Relaxed point defects in Ti4C2O (C2/m)

Each is one defect in a periodic cell, named by the atoms that it adds and removes. Nearby atoms may have rearranged, and its site needn't be the most stable one. Unless it was free, the lattice is the bulk crystal's, which may come from another functional.

One interstitial He atom (C18HeO9Ti36), relaxed in r2SCAN with the lattice free:
64
Lattice="0 9.0563 0 8.8998 0 4.6838 8.0423 -4.5282 -4.6705" pbc="T T T"
Ti 8.832 -3.025 -3.315
Ti 8.828 -0.001 -3.323
Ti 8.828 3.007 -3.323
He 11.74 -3.025 -2.012
Ti 10.393 -1.46 -1.375
Ti 4.805 -0.013 -1.414
Ti 10.445 1.503 -1.403
Ti 4.805 3.019 -1.414
Ti 10.393 4.467 -1.375
Ti 4.808 6.031 -1.395
C 3.292 1.503 -1.284
C 8.948 -3.025 -1.241
C 8.928 0.002 -1.232
C 8.928 3.004 -1.232
C 3.298 4.523 -1.243
C 3.298 7.54 -1.243
Ti 13.281 -3.025 -0.858
Ti 7.546 -1.521 -0.906
Ti 1.909 -0.014 -0.919
Ti 13.208 -0.008 -0.901
Ti 7.555 1.503 -0.91
Ti 1.909 3.02 -0.919
Ti 13.208 3.015 -0.901
Ti 7.546 4.527 -0.906
Ti 1.917 6.031 -0.901
O 5.64 1.503 -0.069
O 5.628 -1.513 -0.026
O 11.27 -0.003 -0.018
O 11.27 3.009 -0.018
O 5.628 4.519 -0.026
O 11.258 6.031 0.033
Ti 3.706 1.503 0.761
Ti 15.005 -1.508 0.883
Ti 9.331 -0.003 0.875
Ti 14.989 1.503 0.869
Ti 9.331 3.009 0.875
Ti 3.692 4.515 0.865
Ti 15.005 4.514 0.883
Ti 9.322 6.031 0.88
Ti 3.692 7.547 0.865
C 13.624 -3.025 1.218
C 2.315 0.004 1.209
C 13.604 -0.005 1.202
C 7.953 1.503 1.205
C 2.315 3.002 1.209
C 13.604 3.011 1.202
C 7.948 4.522 1.204
C 2.306 6.031 1.198
C 7.948 7.54 1.204
Ti 12.097 -1.517 1.365
Ti 6.445 -0.002 1.367
Ti 12.087 1.503 1.357
Ti 6.445 3.008 1.367
Ti 12.097 4.524 1.365
Ti 6.439 6.031 1.364
Ti 8.084 1.503 3.282
Ti 8.063 4.524 3.278
Ti 8.063 7.538 3.278
C 6.567 3.019 3.443
C 6.546 6.031 3.437
C 6.567 9.043 3.443
O 8.892 -0.011 4.656
O 8.892 3.017 4.656
O 8.88 6.031 4.656
